Relaxed structures from a DFT study of dicobalt hexacarbonyl tert-butylacetylene adsorbed on hydroxylated monoclinic HfO2(-111), with 2.3 terminal OH and 2.3 bridging OH per nm²

They can include metastable forms and reference structures, such as a clean host or a free molecule. Learned potentials proposed many of the starting structures, and made any amorphous part.

A slab (C12Co2H22Hf36O84), relaxed in r2SCAN+rVV10 with the first 45 atoms held:
156
Lattice="11.8704 0 0 -4.9449 11.0328 0 0 0 35" pbc="T T F"
H 5.751 0.775 5.004
H 0.148 4.439 5
H 6.411 8.122 5.001
O 6.536 0.742 5.556
O 0.933 4.409 5.553
O 7.196 8.091 5.554
H 7.313 2.317 5.789
H 1.708 5.995 5.787
H -3.897 9.674 5.787
O 7.827 3.063 6.194
O 2.221 6.74 6.193
O -3.384 10.418 6.194
O 10.59 0.437 6.717
O 4.985 4.115 6.717
O -0.62 7.793 6.717
O 4.18 0.523 6.891
O -1.425 4.201 6.891
O 4.84 7.878 6.891
O 1.743 1.992 7.309
Hf 9.5 2.307 7.263
O 8.008 5.67 7.308
Hf 3.895 5.984 7.263
O 2.403 9.348 7.307
Hf -1.71 9.662 7.263
Hf 6.26 0.164 7.485
O 8.253 0.694 7.528
Hf 3.756 2.563 7.468
Hf 0.655 3.841 7.484
O 2.648 4.372 7.528
Hf -1.849 6.241 7.467
Hf 6.92 7.519 7.484
O -2.957 8.05 7.527
Hf 4.416 9.918 7.467
Hf 0.508 0.409 7.787
Hf 6.774 4.087 7.787
Hf 1.168 7.764 7.787
O 5.817 2.115 8.188
O 0.213 5.793 8.187
O 6.478 9.47 8.187
O -0.555 2.245 8.378
O 5.71 5.923 8.378
O 0.104 9.6 8.378
O 8.502 3.201 8.729
O 2.897 6.879 8.728
O -2.708 10.556 8.728
O 3.697 2.767 9.433
O -1.908 6.447 9.437
O 4.364 10.122 9.433
O 6.613 0.149 9.785
O 1.007 3.827 9.788
O 7.278 7.504 9.794
O 0.206 0.298 9.939
O 6.47 3.98 9.939
O 0.864 7.654 9.941
Hf 5.49 1.976 10.293
Hf -0.12 5.66 10.302
Hf 6.157 9.331 10.295
Hf -0.267 2.277 10.544
O 4.222 0.413 10.606
O -1.383 4.09 10.616
Hf 5.997 5.958 10.554
O 4.885 7.769 10.608
Hf 0.39 9.634 10.554
O 9.626 1.682 10.676
O 4.021 5.357 10.678
Hf 2.91 7.171 10.748
O -1.584 9.035 10.686
Hf 8.509 3.497 10.751
Hf -2.697 10.849 10.754
Hf 8.364 0.121 10.977
Hf 2.754 3.794 10.981
Hf -2.842 7.469 11
O 2.434 9.15 11.343
O 1.769 1.793 11.354
O 8.029 5.471 11.362
O 7.231 1.951 11.501
O 1.631 5.629 11.508
O -3.97 9.306 11.515
O 4.548 3 11.844
O 5.216 10.357 11.845
O -1.058 6.669 11.863
O -0.278 2.541 12.575
O 5.979 6.23 12.589
O 0.383 9.915 12.582
O 8.799 3.511 12.911
O 3.217 7.197 12.917
O -2.395 10.892 12.931
O 2.42 3.661 13.076
O -3.182 7.331 13.1
O 3.094 11.025 13.069
Hf 1.473 1.685 13.51
Hf 7.728 5.355 13.51
Hf 2.14 9.037 13.48
O 5.595 1.391 13.767
Hf 7.588 1.927 13.791
Hf 4.492 3.213 13.804
O -0.006 5.072 13.78
Hf 1.987 5.607 13.783
Hf -1.119 6.883 13.847
O 6.263 8.749 13.774
Hf -3.613 9.285 13.806
Hf 5.16 10.571 13.806
O 0.248 0.098 14.003
Hf -1.266 3.464 14.034
O 6.505 3.771 14.001
O 0.917 7.451 13.975
Hf 5.005 7.15 14.07
Hf -0.602 10.825 14.075
O 9.661 1.571 14.416
O 4.056 5.234 14.406
O -1.536 8.927 14.373
O 3.925 9.036 14.548
O 3.258 1.685 14.571
O -2.36 5.307 14.56
O 0.415 2.712 15.105
O 6.693 6.383 15.112
O 1.152 10.054 15.069
H 1.662 10.822 15.444
H 0.934 3.461 15.495
H 7.213 7.128 15.51
O 7.319 1.343 15.736
O 1.741 5.026 15.746
O -3.862 8.697 15.746
H 8.152 1.293 16.213
H 2.6 4.899 16.161
O -0.737 6.946 16.297
H -3.048 8.655 16.255
O -0.963 10.706 16.749
O 3.825 7.329 16.886
C 0.085 7.185 17.064
C 2.844 7.441 17.466
C -0.184 10.347 17.517
O 3.684 10.533 17.767
C 2.622 10.302 18.115
Co 1.278 7.472 18.324
H -2.22 7.594 18.432
Co 1.004 9.871 18.741
H -2.342 9.31 18.869
C 1.404 5.844 18.965
C -2.321 8.292 19.264
O 1.512 4.783 19.371
H -3.285 8.101 19.74
C 0.157 8.373 19.675
C 5.748 0.154 19.878
H -1.142 5.954 20.007
C 1.459 8.452 19.991
C -1.191 8.114 20.277
O 5.64 1.016 20.621
C -1.212 6.678 20.82
H 2.14 8.386 20.826
H -1.42 10.129 21.076
H -2.149 6.5 21.351
C -1.386 9.101 21.439
H -0.386 6.505 21.512
H -2.331 8.889 21.944
H -0.578 9.016 22.168

A slab (C12Co2H22Hf36O84), relaxed in r2SCAN+rVV10 with the first 45 atoms held:
156
Lattice="11.8704 0 0 -4.9449 11.0328 0 0 0 35" pbc="T T F"
H 5.751 0.775 5.004
H 0.148 4.439 5
H 6.411 8.122 5.001
O 6.536 0.742 5.556
O 0.933 4.409 5.553
O 7.196 8.091 5.554
H 7.313 2.317 5.789
H 1.708 5.995 5.787
H -3.897 9.674 5.787
O 7.827 3.063 6.194
O 2.221 6.74 6.193
O -3.384 10.418 6.194
O 10.59 0.437 6.717
O 4.985 4.115 6.717
O -0.62 7.793 6.717
O 4.18 0.523 6.891
O -1.425 4.201 6.891
O 4.84 7.878 6.891
O 1.743 1.992 7.309
Hf 9.5 2.307 7.263
O 8.008 5.67 7.308
Hf 3.895 5.984 7.263
O 2.403 9.348 7.307
Hf -1.71 9.662 7.263
Hf 6.26 0.164 7.485
O 8.253 0.694 7.528
Hf 3.756 2.563 7.468
Hf 0.655 3.841 7.484
O 2.648 4.372 7.528
Hf -1.849 6.241 7.467
Hf 6.92 7.519 7.484
O -2.957 8.05 7.527
Hf 4.416 9.918 7.467
Hf 0.508 0.409 7.787
Hf 6.774 4.087 7.787
Hf 1.168 7.764 7.787
O 5.817 2.115 8.188
O 0.213 5.793 8.187
O 6.478 9.47 8.187
O -0.555 2.245 8.378
O 5.71 5.923 8.378
O 0.104 9.6 8.378
O 8.502 3.201 8.729
O 2.897 6.879 8.728
O -2.708 10.556 8.728
O 3.697 2.769 9.438
O -1.902 6.444 9.433
O 4.358 10.121 9.432
O 6.612 0.15 9.788
O 1.013 3.826 9.794
O 7.274 7.503 9.785
O 0.204 0.302 9.938
O 6.469 3.976 9.942
O 0.866 7.652 9.939
Hf 5.485 1.982 10.303
Hf -0.109 5.653 10.295
Hf 6.151 9.33 10.292
Hf 0.392 9.632 10.544
O 4.223 0.412 10.616
Hf -0.269 2.28 10.555
O -1.38 4.091 10.607
Hf 5.995 5.956 10.553
O 4.882 7.768 10.606
O 9.625 1.679 10.679
Hf 8.515 3.493 10.749
O 4.021 5.357 10.685
O -1.585 9.037 10.675
Hf 2.908 7.171 10.754
Hf -2.701 10.851 10.75
Hf 8.36 0.115 10.98
Hf 2.762 3.791 11.001
Hf -2.847 7.476 10.977
O 8.038 5.471 11.344
O 1.763 1.793 11.362
O 2.429 9.147 11.353
O 7.236 1.95 11.509
O 1.634 5.628 11.515
O -3.979 9.306 11.5
O -1.05 6.679 11.845
O 5.208 10.354 11.843
O 4.547 2.991 11.864
O -0.287 2.553 12.59
O 5.988 6.236 12.581
O 0.382 9.894 12.575
O 8.823 3.519 12.918
O 3.208 7.213 12.93
O -2.412 10.866 12.91
O 2.424 3.653 13.1
O -3.173 7.348 13.069
O 3.08 11.013 13.075
Hf 1.462 1.677 13.51
Hf 7.744 5.359 13.481
Hf 2.133 9.038 13.51
O 5.599 1.393 13.78
Hf 7.592 1.927 13.78
Hf 4.486 3.205 13.848
O -0.004 5.071 13.777
Hf 1.991 5.606 13.807
Hf -1.107 6.893 13.806
O 6.255 8.745 13.763
Hf -3.623 9.282 13.791
Hf 5.152 10.565 13.803
O 0.238 0.092 14
O 6.523 3.772 13.976
O 0.907 7.452 14.003
Hf -0.606 10.818 14.034
Hf -1.262 3.472 14.074
Hf 5.002 7.145 14.072
O 9.661 1.553 14.402
O 4.068 5.25 14.374
O -1.55 8.925 14.415
O -2.342 5.36 14.547
O 3.245 1.629 14.56
O 3.919 9.036 14.573
O 0.428 2.704 15.113
O 6.75 6.378 15.072
O 1.074 10.065 15.104
H 7.261 7.146 15.446
H 0.949 3.447 15.512
H 1.595 10.814 15.492
O 7.349 1.335 15.74
O 1.744 5.016 15.745
O -3.894 8.698 15.735
H 8.209 1.203 16.151
H -3.063 8.647 16.215
O 4.879 3.266 16.299
H 2.56 4.976 16.252
O 9.457 3.617 16.834
O 4.637 6.981 16.813
C 5.714 3.478 17.061
C 8.482 3.719 17.428
C 5.431 6.614 17.56
O -2.568 6.819 17.731
C 8.249 6.577 18.098
Co 6.928 3.736 18.306
H 3.446 3.726 18.534
Co 6.649 6.127 18.755
C 7.06 2.094 18.911
H 3.315 5.457 18.898
O 7.173 1.024 19.29
C 3.355 4.458 19.337
C 5.838 4.613 19.697
H 2.405 4.278 19.843
C 6.464 7.428 19.911
C 7.147 4.699 19.979
H 4.616 2.171 20.125
C 4.508 4.337 20.333
O 6.367 8.28 20.666
H 7.851 4.628 20.793
C 4.533 2.917 20.917
H 4.234 6.365 21.081
H 3.606 2.729 21.461
C 4.307 5.35 21.471
H 5.371 2.787 21.605
H 3.38 5.124 22.001
H 5.133 5.31 22.184

A slab (C12Co2H22Hf36O84), relaxed in r2SCAN+rVV10 with the first 45 atoms held:
156
Lattice="11.8704 0 0 -4.9449 11.0328 0 0 0 35" pbc="T T F"
H 5.751 0.775 5.004
H 0.148 4.439 5
H 6.411 8.122 5.001
O 6.536 0.742 5.556
O 0.933 4.409 5.553
O 7.196 8.091 5.554
H 7.313 2.317 5.789
H 1.708 5.995 5.787
H -3.897 9.674 5.787
O 7.827 3.063 6.194
O 2.221 6.74 6.193
O -3.384 10.418 6.194
O 10.59 0.437 6.717
O 4.985 4.115 6.717
O -0.62 7.793 6.717
O 4.18 0.523 6.891
O -1.425 4.201 6.891
O 4.84 7.878 6.891
O 1.743 1.992 7.309
Hf 9.5 2.307 7.263
O 8.008 5.67 7.308
Hf 3.895 5.984 7.263
O 2.403 9.348 7.307
Hf -1.71 9.662 7.263
Hf 6.26 0.164 7.485
O 8.253 0.694 7.528
Hf 3.756 2.563 7.468
Hf 0.655 3.841 7.484
O 2.648 4.372 7.528
Hf -1.849 6.241 7.467
Hf 6.92 7.519 7.484
O -2.957 8.05 7.527
Hf 4.416 9.918 7.467
Hf 0.508 0.409 7.787
Hf 6.774 4.087 7.787
Hf 1.168 7.764 7.787
O 5.817 2.115 8.188
O 0.213 5.793 8.187
O 6.478 9.47 8.187
O -0.555 2.245 8.378
O 5.71 5.923 8.378
O 0.104 9.6 8.378
O 8.502 3.201 8.729
O 2.897 6.879 8.728
O -2.708 10.556 8.728
O 3.698 2.769 9.439
O -1.903 6.443 9.432
O 4.358 10.12 9.431
O 6.611 0.151 9.788
O 1.013 3.825 9.794
O 7.273 7.504 9.785
O 0.205 0.302 9.939
O 6.469 3.977 9.942
O 0.864 7.651 9.938
Hf 5.486 1.983 10.303
Hf -0.109 5.652 10.294
Hf 6.152 9.33 10.29
Hf 0.392 9.632 10.544
O 4.223 0.413 10.616
Hf -0.268 2.28 10.562
O -1.379 4.09 10.607
Hf 5.993 5.957 10.555
O 4.881 7.768 10.604
O 9.627 1.679 10.682
Hf 8.517 3.495 10.749
O 4.02 5.356 10.685
O -1.586 9.037 10.674
Hf 2.907 7.17 10.753
Hf -2.701 10.853 10.751
Hf 8.36 0.115 10.977
Hf 2.761 3.79 11
Hf -2.847 7.477 10.975
O 8.038 5.473 11.343
O 2.426 9.145 11.349
O 1.764 1.793 11.361
O 7.239 1.955 11.506
O 1.632 5.627 11.516
O -3.979 9.309 11.503
O -1.05 6.679 11.841
O 5.209 10.35 11.839
O 4.546 2.991 11.866
O -0.284 2.553 12.598
O 5.987 6.241 12.581
O 0.378 9.892 12.575
O 8.832 3.529 12.925
O 3.203 7.211 12.93
O -2.407 10.869 12.914
O 2.42 3.65 13.098
O -3.172 7.352 13.065
O 3.072 11.009 13.064
Hf 1.466 1.679 13.513
Hf 7.743 5.365 13.479
Hf 2.13 9.039 13.505
O 5.604 1.393 13.774
Hf 7.6 1.924 13.77
Hf 4.493 3.206 13.846
O -0.011 5.069 13.78
Hf 1.988 5.602 13.804
Hf -1.106 6.897 13.8
O 6.261 8.74 13.779
Hf -3.621 9.282 13.793
Hf 5.154 10.564 13.797
O 0.245 0.088 14.004
O 6.528 3.772 13.961
O 0.906 7.45 14.004
Hf -0.601 10.824 14.036
Hf -1.263 3.471 14.092
Hf 4.993 7.149 14.075
O 9.666 1.534 14.369
O 4.065 5.239 14.363
O -1.548 8.928 14.422
O 3.255 1.64 14.57
O -2.348 5.382 14.559
O 3.916 9.043 14.56
O 0.439 2.699 15.112
O 6.733 6.373 15.07
O 1.077 10.068 15.104
H 7.239 7.142 15.44
H 0.957 3.443 15.514
H 1.596 10.82 15.488
O 7.356 1.343 15.73
O 1.738 5.016 15.744
O -3.871 8.671 15.745
H 8.204 1.189 16.158
H 2.554 4.959 16.248
H -3.028 8.683 16.209
O 5.077 3.397 16.389
O 9.626 3.422 16.573
O 4.501 7.028 16.646
C 5.987 3.729 17.008
C 8.685 3.692 17.18
H 8.275 6.614 17.163
C 5.128 6.64 17.531
C 7.839 6.051 17.973
Co 7.301 4.18 18.108
Co 6.147 6.183 18.906
H -1.216 5.099 19.09
C 8.024 5.63 19.228
C 7.152 2.921 19.371
H -1.935 7.502 19.556
C 6.196 7.75 19.687
H 9.896 3.764 19.975
C -1.675 4.812 20.038
O 7.102 2.086 20.147
C 5.21 5.257 20.102
O 6.193 8.777 20.186
C 8.994 5.712 20.368
C -2.391 7.164 20.488
H -3.209 7.839 20.74
H -0.924 4.907 20.824
O 4.625 4.638 20.862
H -1.643 7.234 21.281
H 7.987 4.243 21.62
C 8.356 5.268 21.683
H 7.519 5.917 21.947
H 9.09 5.314 22.489

A slab (C12Co2H22Hf36O84), relaxed in r2SCAN+rVV10 with the first 45 atoms held:
156
Lattice="11.8704 0 0 -4.9449 11.0328 0 0 0 35" pbc="T T F"
H 5.751 0.775 5.004
H 0.148 4.439 5
H 6.411 8.122 5.001
O 6.536 0.742 5.556
O 0.933 4.409 5.553
O 7.196 8.091 5.554
H 7.313 2.317 5.789
H 1.708 5.995 5.787
H -3.897 9.674 5.787
O 7.827 3.063 6.194
O 2.221 6.74 6.193
O -3.384 10.418 6.194
O 10.59 0.437 6.717
O 4.985 4.115 6.717
O -0.62 7.793 6.717
O 4.18 0.523 6.891
O -1.425 4.201 6.891
O 4.84 7.878 6.891
O 1.743 1.992 7.309
Hf 9.5 2.307 7.263
O 8.008 5.67 7.308
Hf 3.895 5.984 7.263
O 2.403 9.348 7.307
Hf -1.71 9.662 7.263
Hf 6.26 0.164 7.485
O 8.253 0.694 7.528
Hf 3.756 2.563 7.468
Hf 0.655 3.841 7.484
O 2.648 4.372 7.528
Hf -1.849 6.241 7.467
Hf 6.92 7.519 7.484
O -2.957 8.05 7.527
Hf 4.416 9.918 7.467
Hf 0.508 0.409 7.787
Hf 6.774 4.087 7.787
Hf 1.168 7.764 7.787
O 5.817 2.115 8.188
O 0.213 5.793 8.187
O 6.478 9.47 8.187
O -0.555 2.245 8.378
O 5.71 5.923 8.378
O 0.104 9.6 8.378
O 8.502 3.201 8.729
O 2.897 6.879 8.728
O -2.708 10.556 8.728
O 3.697 2.767 9.433
O -1.908 6.447 9.437
O 4.364 10.122 9.433
O 6.613 0.148 9.785
O 1.007 3.828 9.788
O 7.278 7.504 9.794
O 0.206 0.297 9.939
O 6.47 3.98 9.939
O 0.864 7.654 9.941
Hf 5.49 1.976 10.292
Hf -0.12 5.66 10.302
Hf 6.157 9.331 10.296
Hf -0.267 2.277 10.544
O 4.222 0.413 10.606
O -1.383 4.09 10.616
Hf 5.997 5.958 10.555
O 4.885 7.769 10.607
Hf 0.39 9.634 10.553
O 9.626 1.682 10.676
O 4.02 5.357 10.678
Hf 2.91 7.171 10.749
O -1.584 9.035 10.685
Hf 8.509 3.497 10.751
Hf -2.697 10.849 10.754
Hf 8.364 0.12 10.978
Hf 2.754 3.794 10.981
Hf -2.843 7.469 11
O 2.434 9.149 11.343
O 1.769 1.793 11.354
O 8.029 5.471 11.362
O 7.231 1.951 11.5
O 1.631 5.629 11.509
O -3.971 9.306 11.516
O 4.548 3 11.844
O 5.216 10.356 11.846
O -1.058 6.669 11.863
O -0.278 2.54 12.575
O 5.979 6.23 12.59
O 0.383 9.915 12.581
O 8.799 3.511 12.91
O 3.218 7.197 12.918
O -2.396 10.892 12.93
O 2.42 3.66 13.076
O -3.181 7.331 13.1
O 3.093 11.025 13.069
Hf 1.473 1.684 13.51
Hf 7.728 5.355 13.51
Hf 2.14 9.037 13.481
O 5.595 1.391 13.765
Hf 7.588 1.928 13.79
Hf 4.492 3.212 13.804
O -0.006 5.072 13.78
Hf 1.987 5.606 13.783
Hf -1.119 6.883 13.847
O 6.263 8.749 13.776
Hf -3.613 9.285 13.807
Hf 5.159 10.57 13.807
O 0.247 0.098 14.003
Hf -1.266 3.463 14.034
O 6.504 3.771 14
O 0.918 7.451 13.977
Hf 5.004 7.15 14.072
Hf -0.603 10.825 14.073
O 9.661 1.57 14.415
O 4.056 5.233 14.405
O -1.536 8.928 14.373
O 3.924 9.036 14.548
O 3.258 1.683 14.571
O -2.36 5.307 14.559
O 0.415 2.711 15.104
O 6.694 6.382 15.112
O 1.149 10.056 15.069
H 1.66 10.825 15.443
H 0.935 3.46 15.494
H 7.214 7.127 15.511
O 7.318 1.344 15.735
O 1.743 5.017 15.743
O -3.861 8.693 15.745
H 8.152 1.294 16.211
H 2.602 4.888 16.156
O -0.734 6.945 16.297
H -3.045 8.65 16.251
O -0.966 10.689 16.778
O 3.825 7.303 16.859
C 0.089 7.173 17.067
C 2.849 7.412 17.449
C -0.175 10.328 17.531
O 3.703 10.502 17.72
C 2.645 10.273 18.083
Co 1.291 7.447 18.321
H -2.188 7.461 18.52
Co 1.036 9.848 18.735
H -2.312 9.201 18.842
C 1.406 5.815 18.953
O 1.506 4.749 19.349
C -2.283 8.213 19.305
C 0.198 8.357 19.688
H -3.24 8.051 19.803
C 5.808 0.135 19.872
C 1.505 8.431 19.983
H -1.047 5.937 20.163
C -1.142 8.108 20.315
O 5.721 1 20.614
H 2.2 8.364 20.804
C -1.134 6.703 20.935
H -1.415 10.156 21.007
C -1.344 9.151 21.425
H -2.069 6.535 21.473
H -0.306 6.585 21.636
H -2.273 8.941 21.959
H -0.521 9.13 22.142

A slab (C12Co2H22Hf36O84), relaxed in r2SCAN+rVV10 with the first 45 atoms held:
156
Lattice="11.8704 0 0 -4.9449 11.0328 0 0 0 35" pbc="T T F"
H 5.751 0.775 5.004
H 0.148 4.439 5
H 6.411 8.122 5.001
O 6.536 0.742 5.556
O 0.933 4.409 5.553
O 7.196 8.091 5.554
H 7.313 2.317 5.789
H 1.708 5.995 5.787
H -3.897 9.674 5.787
O 7.827 3.063 6.194
O 2.221 6.74 6.193
O -3.384 10.418 6.194
O 10.59 0.437 6.717
O 4.985 4.115 6.717
O -0.62 7.793 6.717
O 4.18 0.523 6.891
O -1.425 4.201 6.891
O 4.84 7.878 6.891
O 1.743 1.992 7.309
Hf 9.5 2.307 7.263
O 8.008 5.67 7.308
Hf 3.895 5.984 7.263
O 2.403 9.348 7.307
Hf -1.71 9.662 7.263
Hf 6.26 0.164 7.485
O 8.253 0.694 7.528
Hf 3.756 2.563 7.468
Hf 0.655 3.841 7.484
O 2.648 4.372 7.528
Hf -1.849 6.241 7.467
Hf 6.92 7.519 7.484
O -2.957 8.05 7.527
Hf 4.416 9.918 7.467
Hf 0.508 0.409 7.787
Hf 6.774 4.087 7.787
Hf 1.168 7.764 7.787
O 5.817 2.115 8.188
O 0.213 5.793 8.187
O 6.478 9.47 8.187
O -0.555 2.245 8.378
O 5.71 5.923 8.378
O 0.104 9.6 8.378
O 8.502 3.201 8.729
O 2.897 6.879 8.728
O -2.708 10.556 8.728
O 3.698 2.766 9.435
O -1.907 6.44 9.434
O 4.36 10.122 9.436
O 6.614 0.147 9.788
O 1.008 3.825 9.787
O 7.273 7.505 9.787
O 0.206 0.298 9.939
O 6.469 3.977 9.938
O 0.866 7.655 9.939
Hf 5.491 1.978 10.297
Hf -0.112 5.654 10.296
Hf 6.151 9.331 10.294
Hf -0.267 2.275 10.545
Hf 0.392 9.632 10.549
O 4.224 0.413 10.617
O -1.379 4.091 10.625
Hf 5.996 5.955 10.552
O 4.885 7.769 10.614
O 9.627 1.681 10.678
O 4.021 5.359 10.679
O -1.586 9.037 10.677
Hf 8.509 3.495 10.752
Hf 2.908 7.174 10.755
Hf -2.698 10.85 10.752
Hf 8.361 0.119 10.988
Hf 2.756 3.796 10.987
Hf -2.849 7.472 10.982
O 1.773 1.792 11.358
O 8.029 5.471 11.353
O 2.43 9.148 11.36
O 7.237 1.952 11.502
O 1.633 5.63 11.504
O -3.976 9.306 11.51
O 4.55 3.008 11.846
O -1.052 6.687 11.841
O 5.215 10.358 11.85
O -0.273 2.527 12.575
O 5.98 6.224 12.586
O 0.379 9.896 12.579
O 8.801 3.525 12.921
O 3.205 7.2 12.93
O -2.412 10.879 12.926
O 2.423 3.66 13.083
O -3.178 7.332 13.072
O 3.085 11.017 13.082
Hf 1.472 1.677 13.515
Hf 7.732 5.359 13.511
Hf 2.128 9.037 13.514
O 5.594 1.391 13.74
O -0.006 5.068 13.726
Hf 7.587 1.925 13.809
Hf 4.494 3.213 13.81
Hf 1.991 5.606 13.803
Hf -1.109 6.891 13.804
O 6.259 8.747 13.773
Hf -3.616 9.272 13.799
Hf 5.155 10.56 13.811
O 0.248 0.087 14.04
Hf -1.258 3.481 14.016
O 6.507 3.768 13.999
O 0.904 7.447 14.003
Hf -0.601 10.826 14.046
Hf 5.009 7.142 14.071
O 9.671 1.572 14.386
O 4.053 5.243 14.417
O -1.539 8.918 14.393
O 3.264 1.674 14.564
O -2.337 5.344 14.567
O 3.918 9.028 14.565
O 0.41 2.719 15.102
O 6.695 6.364 15.093
O 1.073 10.068 15.096
H 0.927 3.483 15.48
H 7.224 7.106 15.501
H 1.59 10.809 15.508
O 7.31 1.331 15.731
O 1.682 5.003 15.728
O 8.028 8.569 15.706
H -3.012 8.512 16.188
H 8.072 1.269 16.318
H 10.265 1.387 16.343
H 2.461 4.967 16.29
O 2.043 0.042 16.918
O 5.391 8.287 17.144
H -0.802 4.074 17.337
C 10.392 1.142 17.39
C -3.91 10.943 17.446
H 1.319 2.729 17.635
C 5.832 9.25 17.578
O 2.528 9.592 17.85
C 3.2 10.432 18.232
Co 6.441 10.769 18.295
C -0.963 4.089 18.417
C 10.899 1.632 18.53
H 9.835 4.127 18.614
C 1.182 2.842 18.712
H -0.513 5.005 18.807
Co 9.203 0.694 18.869
C 8.078 2.038 18.854
O 7.334 2.906 18.864
H 1.643 3.782 19.023
C -0.31 2.865 19.078
H 1.696 2.023 19.219
C 7.047 10.367 19.921
C 9.279 0.396 20.623
C -0.457 2.949 20.597
H 10.365 3.044 20.885
H 0.081 3.819 20.977
O -4.415 10.132 20.962
H -0.048 2.059 21.08
O 9.335 0.205 21.748
